Relaxed structures from a DFT study of CH3C(CH2)(CH3)N adsorbed on Mo/N-terminated β-Mo2N(001)

They can include metastable forms and reference structures, such as a clean host or a free molecule. Learned potentials proposed many of the starting structures, and made any amorphous part.

A slab (C4H8Mo72N37), relaxed in rev-vdW-DF2 with the first 72 atoms held:
121
Lattice="12.0037 0 0 -3.0009 9.0027 0 0 0 27.5" pbc="T T F"
Mo 1.511 1.5 6
Mo 7.512 1.5 6
Mo -1.49 4.501 6
Mo 4.511 4.501 6
Mo 1.51 7.502 6
Mo 7.512 7.502 6
N 0.01 0 6.094
N 6.012 0 6.094
N 3.011 3.001 6.094
N 9.013 3.001 6.094
N 0.01 6.002 6.094
N 6.012 6.002 6.094
Mo 4.511 1.5 6.189
Mo 10.513 1.5 6.189
Mo 1.511 4.501 6.189
Mo 7.512 4.501 6.189
Mo -1.49 7.502 6.189
Mo 4.511 7.502 6.189
Mo 3.011 0 7.997
Mo 9.013 0 7.997
Mo 0.01 3.001 7.997
Mo 6.012 3.001 7.997
Mo 3.011 6.002 7.997
Mo 9.013 6.002 7.997
N 1.511 1.5 8.091
N 7.512 1.5 8.091
N -1.49 4.501 8.091
N 4.511 4.501 8.091
N 1.51 7.502 8.091
N 7.512 7.502 8.091
Mo 0.01 0 8.185
Mo 6.012 0 8.185
Mo 3.011 3.001 8.185
Mo 9.013 3.001 8.185
Mo 0.01 6.002 8.185
Mo 6.012 6.002 8.185
Mo 4.511 1.5 9.993
Mo 10.513 1.5 9.993
Mo 1.511 4.501 9.993
Mo 7.512 4.501 9.993
Mo -1.49 7.502 9.993
Mo 4.511 7.502 9.993
N 3.011 0 10.088
N 9.013 0 10.088
N 0.01 3.001 10.088
N 6.012 3.001 10.088
N 3.011 6.002 10.088
N 9.013 6.002 10.088
Mo 1.511 1.5 10.182
Mo 7.512 1.5 10.182
Mo -1.49 4.501 10.182
Mo 4.511 4.501 10.182
Mo 1.51 7.502 10.182
Mo 7.512 7.502 10.182
Mo 0.01 0 11.99
Mo 6.012 0 11.99
Mo 3.011 3.001 11.99
Mo 9.013 3.001 11.99
Mo 0.01 6.002 11.99
Mo 6.012 6.002 11.99
N 4.511 1.5 12.084
N 10.513 1.5 12.084
N 1.511 4.501 12.084
N 7.512 4.501 12.084
N -1.49 7.502 12.084
N 4.511 7.502 12.084
Mo 3.011 0 12.178
Mo 9.013 0 12.178
Mo 0.01 3.001 12.178
Mo 6.012 3.001 12.178
Mo 3.011 6.002 12.178
Mo 9.013 6.002 12.178
N 0.009 0.005 14.062
N 2.997 3.01 14.071
N 9.011 2.993 14.057
N -0.005 6.019 14.057
N 6.025 5.979 14.052
N 3.023 8.99 14.071
Mo 1.524 1.497 14.178
Mo 4.489 1.477 14.164
Mo 7.525 1.483 14.161
Mo -1.502 4.509 14.157
Mo 4.5 4.501 14.156
Mo -1.535 7.468 14.25
Mo 1.497 7.528 14.168
Mo 4.517 7.481 14.25
Mo 7.525 7.492 14.152
Mo 10.511 1.495 14.275
Mo 1.511 4.527 14.25
Mo 7.559 4.534 14.255
Mo 0.033 3.026 15.991
Mo 3.026 6.015 15.997
Mo 6.022 6.018 16.046
Mo 9.02 6.005 15.989
Mo 6.008 8.993 16
Mo 3.101 0.102 16.067
Mo 5.882 0.097 16.068
Mo 3.121 2.878 16.068
Mo 5.965 2.942 16.148
Mo 9.032 3.012 16.054
Mo 0.013 5.995 16.053
Mo -2.997 8.996 16.061
N 1.45 1.511 16.327
N 7.58 1.473 16.301
N -1.495 4.513 16.343
N 4.5 4.56 16.301
N 1.503 7.458 16.327
N 7.528 7.486 16.342
N 4.517 1.506 17.108
C 5.934 2.911 18.368
C 4.849 1.837 18.55
H 6.266 0.19 18.746
H 3.213 3.27 18.737
H 6.908 2.614 18.78
H 5.646 3.89 18.779
C 5.358 0.578 19.248
H 2.791 1.603 19.236
C 3.593 2.36 19.243
H 1.593 8.786 19.241
H 5.634 0.8 20.29
H 3.813 2.638 20.285

A slab (C4H8Mo72N37), relaxed in rev-vdW-DF2 with the first 72 atoms held:
121
Lattice="12.0037 0 0 -3.0009 9.0027 0 0 0 27.5" pbc="T T F"
Mo 1.511 1.5 6
Mo 7.512 1.5 6
Mo -1.49 4.501 6
Mo 4.511 4.501 6
Mo 1.51 7.502 6
Mo 7.512 7.502 6
N 0.01 0 6.094
N 6.012 0 6.094
N 3.011 3.001 6.094
N 9.013 3.001 6.094
N 0.01 6.002 6.094
N 6.012 6.002 6.094
Mo 4.511 1.5 6.189
Mo 10.513 1.5 6.189
Mo 1.511 4.501 6.189
Mo 7.512 4.501 6.189
Mo -1.49 7.502 6.189
Mo 4.511 7.502 6.189
Mo 3.011 0 7.997
Mo 9.013 0 7.997
Mo 0.01 3.001 7.997
Mo 6.012 3.001 7.997
Mo 3.011 6.002 7.997
Mo 9.013 6.002 7.997
N 1.511 1.5 8.091
N 7.512 1.5 8.091
N -1.49 4.501 8.091
N 4.511 4.501 8.091
N 1.51 7.502 8.091
N 7.512 7.502 8.091
Mo 0.01 0 8.185
Mo 6.012 0 8.185
Mo 3.011 3.001 8.185
Mo 9.013 3.001 8.185
Mo 0.01 6.002 8.185
Mo 6.012 6.002 8.185
Mo 4.511 1.5 9.993
Mo 10.513 1.5 9.993
Mo 1.511 4.501 9.993
Mo 7.512 4.501 9.993
Mo -1.49 7.502 9.993
Mo 4.511 7.502 9.993
N 3.011 0 10.088
N 9.013 0 10.088
N 0.01 3.001 10.088
N 6.012 3.001 10.088
N 3.011 6.002 10.088
N 9.013 6.002 10.088
Mo 1.511 1.5 10.182
Mo 7.512 1.5 10.182
Mo -1.49 4.501 10.182
Mo 4.511 4.501 10.182
Mo 1.51 7.502 10.182
Mo 7.512 7.502 10.182
Mo 0.01 0 11.99
Mo 6.012 0 11.99
Mo 3.011 3.001 11.99
Mo 9.013 3.001 11.99
Mo 0.01 6.002 11.99
Mo 6.012 6.002 11.99
N 4.511 1.5 12.084
N 10.513 1.5 12.084
N 1.511 4.501 12.084
N 7.512 4.501 12.084
N -1.49 7.502 12.084
N 4.511 7.502 12.084
Mo 3.011 0 12.178
Mo 9.013 0 12.178
Mo 0.01 3.001 12.178
Mo 6.012 3.001 12.178
Mo 3.011 6.002 12.178
Mo 9.013 6.002 12.178
N 6.005 6.009 14.021
N 6.003 0.013 14.056
N 3.011 3.012 14.06
N 9.03 2.982 14.074
N 0.01 5.994 14.058
N -2.976 8.982 14.054
Mo 1.525 1.491 14.154
Mo 4.46 1.464 14.246
Mo 7.519 1.51 14.176
Mo 10.512 1.482 14.247
Mo -1.49 4.486 14.177
Mo 4.537 4.518 14.185
Mo 7.49 4.522 14.19
Mo -1.443 7.543 14.245
Mo 1.505 7.508 14.155
Mo 7.509 7.462 14.178
Mo 1.51 4.506 14.275
Mo 4.511 7.519 14.274
Mo 0.008 0.017 16.05
Mo 5.996 0.014 16.048
Mo -0.001 2.978 15.991
Mo 6.115 3.102 16.046
Mo 8.925 5.891 16.044
Mo 3.023 6.021 15.99
Mo 0.008 9.001 15.99
Mo 6.006 8.996 15.991
Mo 3 2.991 16.058
Mo 8.89 3.121 16.083
Mo 0.002 6.019 16.055
Mo 6.112 5.915 16.221
N 1.519 1.489 16.338
N 7.513 1.452 16.33
N -1.429 4.49 16.324
N 4.457 4.5 16.311
N 1.503 7.515 16.338
N 7.533 7.545 16.311
N 7.533 4.482 17.153
C 6.141 5.887 18.435
C 7.219 4.798 18.601
H 5.789 3.163 18.784
H 8.869 6.21 18.79
H 5.169 5.594 18.859
H 6.444 6.856 18.858
H 7.455 2.736 19.279
C 6.699 3.539 19.291
H 9.277 4.539 19.281
C 8.483 5.303 19.294
H 6.428 3.756 20.336
H 8.267 5.572 20.34
